Relaxed surfaces of Ta3GaAsGe4 (C2)

Miller indices refer to the conventional cell with roughly a = 5.0 Å, b = 8.6 Å, c = 6.8 Å, beta = 89.7°. A slab's termination, or an adsorbate's site, needn't be the most stable one. Unless it was free, the lattice is the bulk crystal's, which may come from another functional.

A (201) slab (5 As, 5 Ga, 20 Ge and 15 Ta atoms), relaxed in r2SCAN:
45
Lattice="8.3533 0 0 3.9159 7.3786 0 0 0 25.0094" pbc="T T F"
As 5.169 0.981 7.336
Ge 1.738 1.811 7.447
Ge 8.524 4.19 7.449
Ga 3.274 3.915 7.542
Ta 7.058 6.709 7.795
Ge 4.399 6.938 7.887
Ge 5.917 4.345 8.049
Ta 10.188 6.138 7.976
Ta 7.426 1.917 8.242
Ge 3.058 1.07 9.725
Ta 9.967 3.435 9.907
Ge 8.525 5.893 9.924
Ga 6.272 0.484 10.147
Ta 4.838 3.023 10.148
As 3.377 5.408 10.059
Ge 8.854 1.03 10.408
Ge 7.395 3.6 10.463
Ta 5.923 5.994 10.453
Ta 4.549 0.167 12.21
Ge 3.096 2.629 12.164
Ge 9.939 5.111 12.171
As 6.288 2.149 12.505
Ga 4.832 4.569 12.505
Ta 11.673 7.086 12.505
Ge 1.96 0.312 12.838
Ta 8.854 2.756 12.8
Ge 7.36 5.194 12.845
Ge 4.487 1.851 14.547
Ta 3.063 4.274 14.556
Ge 9.99 6.736 14.602
Ga 7.766 1.382 14.862
Ta 6.196 3.84 14.861
As 4.774 6.248 14.951
Ge 1.932 1.928 15.085
Ta 7.343 6.881 15.103
Ge 8.756 4.496 15.284
Ta 5.96 1.035 16.767
Ta 0.937 0.575 17.033
Ge 4.523 3.506 16.96
Ge 11.296 6.063 17.122
Ta 10.253 3.607 17.214
Ga 6.141 5.64 17.467
Ge 3.437 1.131 17.56
Ge 8.719 6.01 17.563
As 7.845 2.59 17.673

A (131) slab (5 As, 5 Ga, 20 Ge and 15 Ta atoms), relaxed in r2SCAN with the first 9 atoms held:
45
Lattice="8.3286 0 0 -3.9502 7.4207 0 0 0 25.0882" pbc="T T F"
As -1.245 4.953 12.125
Ga 5.624 2.455 12.159
Ta 0.214 7.408 12.151
Ge -0.224 1.734 12.532
Ta 1.275 4.218 12.534
Ge 2.757 6.705 12.511
Ge -2.328 7.298 12.934
Ge 3.143 2.339 12.963
Ta 4.563 4.807 12.953
As -2.745 5.795 7.446
Ge 6.801 2.839 7.623
Ga 4.277 3.082 7.554
Ge 1.243 7.323 7.63
Ta 2.684 0.829 7.812
Ge 1.724 3.351 7.939
Ta -0.264 5.156 8.009
Ge 0.153 0.832 8.174
Ta 3.142 5.688 8.41
As 4.199 1.672 9.794
Ta 5.625 4.167 9.818
Ga -1.281 6.571 9.927
Ge -0.152 3.395 10.033
Ta 6.71 0.921 10.119
Ge 1.209 5.896 10.195
Ge 3.033 4.011 10.523
Ta 1.657 1.523 10.608
Ge 4.59 6.492 10.64
As 5.631 0.815 14.478
Ta -1.271 3.297 14.489
Ga 0.198 5.686 14.533
Ta 8.123 0.107 14.92
Ge 2.719 5.006 14.861
Ge 1.251 2.574 14.966
Ge 4.537 3.129 15.194
Ta 3.128 0.672 15.282
Ge -2.293 5.699 15.353
Ta 1.605 6.571 16.687
Ga 7.159 1.572 17.006
As 0.316 4.188 17.044
Ta 2.834 3.32 17.079
Ta 6.014 3.959 17.296
Ge 1.421 1.11 17.437
Ge 3.993 5.701 17.384
Ge -1.012 6.439 17.589
Ge 4.654 1.455 17.709

A (20-1) slab (5 As, 5 Ga, 20 Ge and 15 Ta atoms), relaxed in r2SCAN:
45
Lattice="8.4066 0 0 -3.9973 7.3954 0 0 0 25.0961" pbc="T T F"
Ge 7.508 1.345 7.392
Ge 0.559 3.969 7.492
Ga -0.565 7.208 7.74
As -2.077 4.267 7.772
Ta 2.016 6.298 7.77
Ta 4.998 1.994 8.032
Ge 3.07 3.857 8.093
Ge 4.504 6.458 8.253
Ta 1.498 1.578 8.467
Ge 0.439 5.496 9.685
Ta -0.939 3.01 9.817
Ge 6.043 0.595 9.9
Ga 4.843 3.761 10.121
Ta -2.092 6.247 10.12
As 3.449 1.292 10.232
Ge 1.617 3.277 10.571
Ge 0.101 0.721 10.702
Ta 3.006 5.676 10.66
Ge 5.942 2.285 12.109
Ge -0.96 4.766 12.096
Ta 0.51 7.197 12.159
Ga 1.921 0.507 12.548
Ta 3.409 3.004 12.548
As 4.867 5.448 12.548
Ta 0.07 2.447 12.937
Ge 1.573 4.89 12.987
Ge 3.04 7.394 13
Ta 5.952 3.92 14.436
Ge -1.023 6.403 14.394
Ge 4.502 1.557 14.525
As 1.884 2.224 14.864
Ga 3.394 4.625 14.975
Ta -3.526 7.101 14.976
Ge 0.038 4.175 15.196
Ta 1.486 6.577 15.279
Ge 7.014 1.576 15.412
Ta 3.064 0.644 16.629
Ge -2.479 5.609 16.843
Ge 4.321 3.111 17.003
Ta 1.766 3.921 17.064
Ta -1.437 3.344 17.326
As 3.132 6.173 17.324
Ga 0.591 1.507 17.356
Ge 5.614 0.956 17.604
Ge 0.002 5.821 17.704

A (13-1) slab (5 As, 5 Ga, 20 Ge and 15 Ta atoms), relaxed in r2SCAN with the first 9 atoms held:
45
Lattice="8.3533 0 0 -3.992 7.4308 0 0 0 25.0082" pbc="T T F"
Ge 5.976 0.568 12.105
Ta -0.929 3.052 12.138
Ge 0.497 5.516 12.166
Ge 1.658 2.425 12.483
Ge 3.047 4.88 12.494
Ta -3.82 7.364 12.504
Ta 3.435 0.45 12.895
As 4.873 2.918 12.869
Ga -2.005 5.406 12.903
Ge 4.431 1.367 7.434
Ge -0.976 6.296 7.499
Ge 0.144 3.1 7.635
Ge 1.621 6.045 7.649
Ta 5.948 3.876 7.816
Ta 6.949 0.931 7.999
Ga 4.851 6.41 7.985
As 3.407 3.767 8.133
Ta 1.973 1.322 8.331
Ge -0.879 4.754 9.735
Ge 5.882 2.221 9.943
Ta 0.484 7.201 9.89
Ta 1.672 4.128 10.093
Ge 3.08 6.578 10.06
Ge 0.099 1.644 10.159
Ta 4.843 4.601 10.49
As -2.108 7.057 10.481
Ga 3.391 2.13 10.574
Ge 7.417 1.302 14.526
Ge 0.545 3.832 14.453
Ta 1.98 6.322 14.539
Ge 1.644 0.722 14.82
Ta 3.085 3.281 14.889
Ge 4.561 5.712 14.902
As -0.571 6.158 15.114
Ta 6.348 3.69 15.158
Ga 4.894 1.349 15.306
Ta 0.531 2.191 16.654
Ge 2.002 4.602 16.95
Ta -2.21 6.481 17.017
Ge 3.563 7.197 17.004
Ta 0.923 6.989 17.215
Ge 2.967 1.419 17.336
Ge 4.734 4.228 17.34
As 6.339 2.072 17.535
Ga -0.501 4.519 17.641
